Relaxed structures: P42/mnm IrO2(100) on P63mc AlN(11-20)

6 cells of IrO2(100) on 3 of AlN(11-20), with [01-1] along [1-100]; the film is strained by −1.8% and −3.6% in the plane and +3.6% along its normal. The learned potential PET-MAD placed the film on the substrate, for up to three pairs of terminations. DFT then relaxed up to 6 Å on each side of the interface, with the rest of the substrate held and the rest of the film rigid, and the same atoms of each slab alone.

The interface (72 Al, 36 Ir, 72 N and 72 O atoms), relaxed in r2SCAN+rVV10:
252
Lattice="0 5.3721 0 -14.9154 0 0 0 0 46.08" pbc="T T F"
N -11.808 0.896 7.131
N -6.837 0.896 7.131
N -1.865 0.896 7.131
N -14.293 4.478 7.132
N -9.321 4.478 7.132
N -4.349 4.478 7.132
Al -10.046 0.734 7.302
Al -5.074 0.734 7.302
Al -0.102 0.734 7.302
Al -12.53 4.64 7.299
Al -7.559 4.64 7.299
Al -2.587 4.64 7.299
Al -12.428 1.804 8.614
Al -7.456 1.804 8.614
Al -2.484 1.804 8.614
N -11.838 3.582 8.649
Al -9.943 3.568 8.613
N -6.867 3.582 8.649
Al -4.971 3.568 8.613
N -1.895 3.582 8.649
Al 0.001 3.568 8.613
N -14.324 1.79 8.651
N -9.353 1.79 8.651
N -4.381 1.79 8.651
N -11.853 0.905 10.207
Al -9.953 0.891 10.226
N -6.881 0.905 10.207
Al -4.981 0.891 10.226
N -1.909 0.905 10.207
Al -0.009 0.891 10.226
N -14.338 4.468 10.206
Al -12.438 4.482 10.225
N -9.366 4.468 10.206
Al -7.466 4.482 10.225
N -4.395 4.468 10.206
Al -2.494 4.482 10.225
N -14.333 1.79 11.759
Al -12.438 1.794 11.761
N -9.361 1.79 11.759
Al -7.466 1.794 11.761
N -4.39 1.79 11.759
Al -2.494 1.794 11.761
N -11.848 3.582 11.758
Al -9.952 3.579 11.761
N -6.876 3.582 11.758
Al -4.98 3.579 11.761
N -1.904 3.582 11.758
Al -0.009 3.579 11.761
N -11.849 0.895 13.308
Al -9.952 0.895 13.308
N -6.878 0.895 13.308
Al -4.98 0.895 13.308
N -1.906 0.895 13.308
Al -0.008 0.895 13.308
N -14.335 4.477 13.308
Al -12.438 4.477 13.308
N -9.364 4.477 13.308
Al -7.466 4.477 13.308
N -4.392 4.477 13.308
Al -2.494 4.477 13.308
N -14.335 1.791 14.858
Al -12.438 1.791 14.858
N -9.364 1.791 14.858
Al -7.466 1.791 14.858
N -4.392 1.791 14.858
Al -2.494 1.791 14.858
N -11.849 3.581 14.858
Al -9.952 3.581 14.858
N -6.878 3.581 14.858
Al -4.98 3.581 14.858
N -1.906 3.581 14.858
Al -0.008 3.581 14.858
N -11.849 0.895 16.409
Al -9.952 0.895 16.409
N -6.878 0.895 16.409
Al -4.98 0.895 16.409
N -1.906 0.895 16.409
Al -0.008 0.895 16.409
N -14.335 4.477 16.409
Al -12.438 4.477 16.409
N -9.364 4.477 16.409
Al -7.466 4.477 16.409
N -4.392 4.477 16.409
Al -2.494 4.477 16.409
N -14.335 1.791 17.96
Al -12.438 1.791 17.96
N -9.364 1.791 17.96
Al -7.466 1.791 17.96
N -4.392 1.791 17.96
Al -2.494 1.791 17.96
N -11.849 3.581 17.96
Al -9.952 3.581 17.96
N -6.878 3.581 17.96
Al -4.98 3.581 17.96
N -1.906 3.581 17.96
Al -0.008 3.581 17.96
N -11.831 0.847 19.479
Al -0.013 0.843 19.463
Al -9.939 0.878 19.527
N -6.876 0.942 19.535
N -1.914 0.906 19.509
Al -4.982 0.954 19.535
N -14.329 4.432 19.5
Al -12.423 4.432 19.53
N -9.354 4.456 19.526
Al -7.458 4.51 19.523
N -4.4 4.53 19.508
Al -2.507 4.494 19.507
N -14.331 1.674 20.993
Al -12.427 1.682 21.038
Al -2.513 1.841 21.039
Al -14.909 3.459 20.999
N -9.336 1.748 21.11
Al -7.451 1.882 21.074
N -4.401 1.929 21.066
N -11.832 3.47 21.063
Al -9.942 3.535 21.077
N -1.903 3.618 21.082
N -6.879 3.693 21.123
Al -4.986 3.725 21.102
N -11.773 0.699 22.512
Al -0.026 0.659 22.482
N -14.293 4.262 22.54
N -1.913 0.969 22.586
Al -2.51 4.588 22.601
N -4.378 4.735 22.603
Al -9.917 0.806 22.682
N -6.86 1.073 22.663
Al -4.971 1.163 22.687
Al -12.415 4.308 22.658
N -9.366 4.384 22.659
Al -7.489 4.646 22.67
N -14.251 1.403 23.904
Al -14.764 3.142 23.946
Al -12.458 1.509 23.994
Al -2.513 1.902 24.128
Al -7.469 2.052 24.119
N -4.362 2.315 24.139
N -1.705 3.651 24.112
N -11.876 3.322 24.22
Al -10.025 3.418 24.187
N -6.84 3.93 24.234
Al -4.981 4.064 24.242
N -9.307 1.674 24.3
O -4.433 0.038 25.417
O -11.784 0.892 25.517
O -1.91 4.23 25.5
O -9.294 4.285 25.521
O -14.234 2.99 25.633
O -6.836 1.945 25.753
Ir -2.628 0.636 26.147
Ir -9.896 0.679 26.186
Ir -4.931 1.896 26.17
Ir -7.442 3.918 26.24
Ir -12.414 2.659 26.295
Ir -0.083 4.51 26.448
O -8.122 0.309 27.04
O -0.841 0.828 27.021
O -10.605 2.338 27.034
O -3.143 2.291 27.043
O -5.615 3.7 27.022
O -13.128 4.332 27.116
O -13.111 1.563 27.832
O -10.622 5.018 27.785
O -5.655 1.182 27.874
O -8.151 3.09 27.855
O -0.698 3.351 27.906
O -3.228 4.879 27.926
Ir -7.492 1.373 28.586
Ir -0.014 1.613 28.61
Ir -2.534 3.241 28.623
Ir -9.956 3.304 28.589
Ir -5.029 4.874 28.606
Ir -12.416 5.211 28.618
O -9.268 1.626 29.436
O -11.738 3.516 29.447
O -6.81 5.101 29.432
O -1.777 1.633 29.48
O -4.293 3.289 29.474
O -14.217 5.312 29.462
O -4.329 0.633 30.108
O -11.705 0.796 30.108
O -6.799 2.449 30.1
O -14.195 2.568 30.109
O -9.264 4.304 30.109
O -1.81 4.289 30.11
Ir -9.963 0.58 30.948
Ir -2.521 0.555 30.938
Ir -5.017 2.308 30.948
Ir -12.441 2.397 30.945
Ir -7.496 4.122 30.944
Ir -0.021 4.178 30.938
O -8.217 0.39 31.821
O -0.759 0.39 31.821
O -10.703 2.181 31.821
O -3.245 2.181 31.821
O -13.189 3.971 31.821
O -5.731 3.971 31.821
O -13.189 1.288 32.395
O -5.731 1.288 32.395
O -8.217 3.078 32.395
O -0.759 3.078 32.395
O -10.703 4.869 32.395
O -3.245 4.869 32.395
Ir -7.485 1.468 33.266
Ir -0.027 1.468 33.266
Ir -9.971 3.259 33.266
Ir -2.513 3.259 33.266
Ir -12.457 5.05 33.266
Ir -4.999 5.05 33.266
O -9.248 1.633 34.127
O -1.791 1.633 34.127
O -11.734 3.423 34.127
O -4.276 3.423 34.127
O -14.22 5.214 34.127
O -6.762 5.214 34.127
O -11.739 0.733 34.735
O -4.281 0.733 34.735
O -14.225 2.524 34.735
O -6.767 2.524 34.735
O -9.253 4.315 34.735
O -1.795 4.315 34.735
Ir -9.97 0.58 35.599
Ir -2.512 0.58 35.599
Ir -12.455 2.37 35.599
Ir -4.998 2.37 35.599
Ir -7.484 4.161 35.599
Ir -0.026 4.161 35.599
O -8.172 0.464 36.408
O -0.714 0.464 36.408
O -10.658 2.255 36.408
O -3.2 2.255 36.408
O -13.144 4.045 36.408
O -5.686 4.045 36.408
O -13.181 1.319 37.069
O -5.723 1.319 37.069
O -8.209 3.11 37.069
O -0.751 3.11 37.069
O -10.695 4.9 37.069
O -3.237 4.9 37.069
Ir -7.518 1.444 37.935
Ir -0.061 1.444 37.935
Ir -10.004 3.234 37.935
Ir -2.546 3.234 37.935
Ir -12.49 5.025 37.935
Ir -5.032 5.025 37.935
O -14.043 0.111 38.971
O -6.586 0.111 38.971
O -9.072 1.901 38.971
O -1.614 1.901 38.971
O -11.557 3.692 38.971
O -4.1 3.692 38.971

The strained slab of P42/mnm IrO2(100) alone (36 Ir and 72 O atoms), relaxed in r2SCAN+rVV10:
108
Lattice="0 5.3721 0 -14.9154 0 0 0 0 26.88" pbc="T T F"
O -11.633 0.892 6.687
O -4.175 0.892 6.687
O -14.118 2.683 6.687
O -6.661 2.683 6.687
O -9.147 4.474 6.687
O -1.689 4.474 6.687
Ir -9.979 0.574 7.61
Ir -2.521 0.574 7.61
Ir -12.465 2.365 7.61
Ir -5.007 2.365 7.611
Ir -7.493 4.155 7.61
Ir -0.035 4.155 7.611
O -8.156 0.484 8.423
O -0.699 0.484 8.423
O -10.642 2.275 8.423
O -3.184 2.274 8.423
O -13.128 4.065 8.423
O -5.67 4.065 8.423
O -13.093 1.414 9.188
O -5.635 1.414 9.188
O -8.121 3.205 9.188
O -0.663 3.205 9.188
O -10.607 4.996 9.188
O -3.149 4.996 9.188
Ir -7.467 1.487 9.934
Ir -0.009 1.487 9.934
Ir -9.953 3.278 9.934
Ir -2.495 3.278 9.934
Ir -12.439 5.068 9.934
Ir -4.981 5.068 9.934
O -9.241 1.637 10.794
O -1.783 1.637 10.794
O -11.727 3.428 10.794
O -4.269 3.428 10.794
O -14.213 5.218 10.794
O -6.755 5.218 10.794
O -11.72 0.745 11.432
O -4.263 0.745 11.432
O -14.207 2.536 11.432
O -6.749 2.536 11.432
O -9.235 4.327 11.433
O -1.777 4.327 11.432
Ir -9.953 0.586 12.28
Ir -2.495 0.586 12.28
Ir -12.439 2.377 12.28
Ir -4.981 2.377 12.28
Ir -7.467 4.167 12.28
Ir -0.009 4.167 12.28
O -8.197 0.411 13.155
O -0.739 0.411 13.155
O -10.683 2.202 13.155
O -3.225 2.202 13.155
O -13.169 3.992 13.155
O -5.711 3.992 13.155
O -13.169 1.308 13.728
O -5.711 1.308 13.728
O -8.197 3.099 13.728
O -0.739 3.099 13.728
O -10.683 4.89 13.728
O -3.225 4.89 13.728
Ir -7.465 1.49 14.599
Ir -0.007 1.49 14.599
Ir -9.951 3.28 14.599
Ir -2.493 3.28 14.599
Ir -12.437 5.071 14.599
Ir -4.979 5.071 14.599
O -9.229 1.654 15.46
O -1.771 1.654 15.46
O -11.714 3.444 15.46
O -4.257 3.444 15.46
O -14.2 5.235 15.46
O -6.743 5.235 15.46
O -11.719 0.754 16.069
O -4.261 0.754 16.069
O -14.205 2.545 16.069
O -6.747 2.545 16.069
O -9.233 4.336 16.069
O -1.775 4.336 16.069
Ir -9.95 0.6 16.932
Ir -2.492 0.6 16.932
Ir -12.436 2.391 16.932
Ir -4.978 2.391 16.932
Ir -7.464 4.182 16.932
Ir -0.006 4.182 16.932
O -8.152 0.485 17.742
O -0.695 0.485 17.742
O -10.638 2.276 17.742
O -3.181 2.276 17.742
O -13.124 4.066 17.742
O -5.667 4.066 17.742
O -13.161 1.34 18.402
O -5.703 1.34 18.402
O -8.189 3.131 18.402
O -0.731 3.131 18.402
O -10.675 4.921 18.402
O -3.217 4.921 18.402
Ir -7.499 1.464 19.269
Ir -0.041 1.464 19.269
Ir -9.984 3.255 19.269
Ir -2.527 3.255 19.269
Ir -12.47 5.046 19.269
Ir -5.013 5.046 19.269
O -14.024 0.132 20.305
O -6.566 0.132 20.305
O -9.052 1.922 20.305
O -1.594 1.922 20.305
O -11.538 3.713 20.305
O -4.08 3.713 20.305
